Relaxed structures: YScIr

Films of YScIr were cut with (001) or (010) faces. Each has the bulk's composition, and bare surfaces. Indices refer to the conventional cell of the ordered crystal (Pnma). The in-plane lattice was held at the bulk's, and all atoms relaxed.

YScIr (Pnma), relaxed in PBEsol:
{"group": "Pnma", "cell": {"a": 7.018, "b": 4.247, "c": 8.551}, "sites": [["Ir", "4c", 0.2386, 0.75, 0.6044], ["Sc", "4c", 0.1418, 0.25, 0.4332], ["Y", "4c", 0.0155, 0.25, 0.8263]]}

YScIr (Pnma), relaxed in r2SCAN+SOC:
{"group": "Pnma", "cell": {"a": 7.119, "b": 4.22, "c": 8.743}, "sites": [["Ir", "4c", 0.2362, 0.75, 0.607], ["Sc", "4c", 0.1419, 0.25, 0.4356], ["Y", "4c", 0.015, 0.25, 0.8266]]}

The (001) surface of YScIr (Pnma), 12.8 Å film, relaxed in r2SCAN:
18
Lattice="7.114 0 0 0 4.1826 0 0 0 24.523" pbc="T T F"
Y 3.691 3.137 6.39
Sc 0.909 1.046 7.185
Ir 5.343 1.046 7.25
Ir 1.72 3.137 8.605
Sc 6.135 3.137 8.596
Y 3.58 1.046 9.346
Y 0.1 1.046 10.755
Ir 5.271 3.137 11.405
Sc 2.556 3.137 11.666
Sc 4.558 1.046 12.857
Ir 1.843 1.046 13.118
Y 7.014 3.137 13.768
Y 3.534 3.137 15.177
Sc 0.979 1.046 15.927
Ir 5.394 1.046 15.918
Ir 1.771 3.137 17.273
Sc 6.205 3.137 17.338
Y 3.423 1.046 18.133

The (001) surface of YScIr (Pnma), 12.8 Å film, relaxed in PBEsol:
18
Lattice="7.0179 0 0 0 4.247 0 0 0 24.523" pbc="T T F"
Y 3.717 3.185 6.57
Sc 0.978 1.062 7.343
Ir 5.35 1.062 7.401
Ir 1.783 3.185 8.724
Sc 6.127 3.185 8.715
Y 3.613 1.062 9.464
Y 0.115 1.062 10.801
Ir 5.206 3.185 11.433
Sc 2.519 3.185 11.644
Sc 4.499 1.062 12.879
Ir 1.812 1.062 13.09
Y 6.903 3.185 13.721
Y 3.405 3.185 15.059
Sc 0.891 1.062 15.808
Ir 5.235 1.062 15.799
Ir 1.668 3.185 17.122
Sc 6.04 3.185 17.18
Y 3.301 1.062 17.953

The (001) surface of YScIr (Pnma), 12.8 Å film, relaxed in r2SCAN+SOC:
18
Lattice="7.1181 0 0 0 4.2201 0 0 0 24.523" pbc="T T F"
Y 3.69 3.165 6.454
Sc 0.904 1.055 7.25
Ir 5.344 1.055 7.293
Sc 6.131 3.165 8.633
Ir 1.715 3.165 8.663
Y 3.594 1.055 9.388
Y 0.107 1.055 10.766
Ir 5.267 3.165 11.411
Sc 2.555 3.165 11.665
Sc 4.563 1.055 12.858
Ir 1.851 1.055 13.111
Y 7.012 3.165 13.757
Y 3.524 3.165 15.135
Sc 0.987 1.055 15.89
Ir 5.403 1.055 15.86
Ir 1.774 3.165 17.23
Sc 6.214 3.165 17.273
Y 3.428 1.055 18.069

The (010) surface of YScIr (Pnma), 12.7 Å film, relaxed in r2SCAN:
36
Lattice="8.8602 0 0 0 7.114 0 0 0 23.6145" pbc="T T F"
Sc 8.029 2.789 6.435
Sc 5.261 6.346 6.435
Y 3.006 3.355 6.697
Y 1.425 6.912 6.697
Ir 5.517 1.781 6.903
Ir 7.774 5.338 6.903
Ir 0.976 1.976 8.344
Ir 3.454 5.533 8.344
Y 7.315 0.302 8.703
Sc 3.857 1.006 8.671
Y 5.975 3.859 8.703
Sc 0.573 4.563 8.671
Sc 8.361 2.572 10.733
Sc 4.929 6.129 10.733
Ir 5.361 1.699 10.815
Y 2.866 3.437 10.811
Ir 7.929 5.256 10.815
Y 1.564 6.994 10.811
Y 7.296 0.12 12.803
Ir 0.931 1.858 12.799
Y 5.994 3.677 12.803
Ir 3.499 5.415 12.799
Sc 3.931 0.985 12.881
Sc 0.499 4.542 12.881
Sc 8.287 2.551 14.944
Y 2.885 3.255 14.911
Sc 5.003 6.108 14.944
Y 1.545 6.812 14.911
Ir 5.406 1.581 15.271
Ir 7.884 5.138 15.271
Ir 1.087 1.776 16.711
Ir 3.343 5.333 16.711
Y 7.436 0.202 16.918
Y 5.855 3.759 16.918
Sc 3.599 0.768 17.18
Sc 0.831 4.325 17.18

The (010) surface of YScIr (Pnma), 12.7 Å film, relaxed in PBEsol:
36
Lattice="8.5512 0 0 0 7.0179 0 0 0 23.6145" pbc="T T F"
Sc 7.777 2.722 6.373
Sc 5.05 6.231 6.373
Y 2.885 3.268 6.623
Y 1.39 6.777 6.623
Ir 5.313 1.74 6.853
Ir 7.514 5.249 6.853
Ir 0.951 1.916 8.317
Ir 3.324 5.425 8.317
Y 7.058 0.289 8.653
Sc 3.701 0.985 8.655
Y 5.769 3.798 8.653
Sc 0.575 4.494 8.655
Sc 8.039 2.528 10.719
Sc 4.788 6.037 10.719
Ir 5.184 1.68 10.813
Y 2.77 3.371 10.802
Ir 7.643 5.189 10.813
Y 1.506 6.88 10.802
Y 7.045 0.138 12.813
Ir 0.908 1.829 12.802
Y 5.782 3.647 12.813
Ir 3.367 5.338 12.802
Sc 3.763 0.98 12.896
Sc 0.513 4.489 12.896
Sc 7.976 2.524 14.96
Y 2.782 3.22 14.961
Sc 4.851 6.033 14.96
Y 1.493 6.728 14.961
Ir 5.227 1.593 15.297
Ir 7.6 5.102 15.297
Ir 1.037 1.769 16.762
Ir 3.239 5.278 16.762
Y 7.161 0.241 16.991
Y 5.666 3.75 16.991
Sc 3.502 0.786 17.242
Sc 0.774 4.295 17.242

The (010) surface of YScIr (Pnma), 12.7 Å film, relaxed in r2SCAN+SOC:
36
Lattice="8.7418 0 0 0 7.1181 0 0 0 23.6145" pbc="T T F"
Sc 7.93 2.787 6.396
Sc 5.183 6.346 6.396
Y 2.971 3.345 6.648
Y 1.4 6.904 6.648
Ir 5.441 1.78 6.866
Ir 7.672 5.339 6.866
Ir 0.977 1.972 8.324
Ir 3.393 5.531 8.324
Sc 3.793 1.004 8.649
Sc 0.578 4.563 8.649
Y 7.217 0.308 8.671
Y 5.895 3.867 8.671
Sc 8.241 2.57 10.728
Sc 4.872 6.129 10.728
Ir 5.312 1.689 10.811
Y 2.833 3.423 10.801
Ir 7.801 5.248 10.811
Y 1.538 6.982 10.801
Y 7.203 0.136 12.814
Ir 0.941 1.87 12.804
Y 5.909 3.695 12.814
Ir 3.43 5.429 12.804
Sc 3.87 0.989 12.886
Sc 0.501 4.548 12.886
Y 2.846 3.251 14.943
Y 1.525 6.81 14.943
Sc 8.164 2.555 14.965
Sc 4.949 6.114 14.965
Ir 5.348 1.587 15.291
Ir 7.764 5.146 15.291
Ir 1.07 1.779 16.748
Ir 3.301 5.338 16.748
Y 7.342 0.214 16.967
Y 5.771 3.773 16.967
Sc 3.559 0.772 17.218
Sc 0.812 4.331 17.218
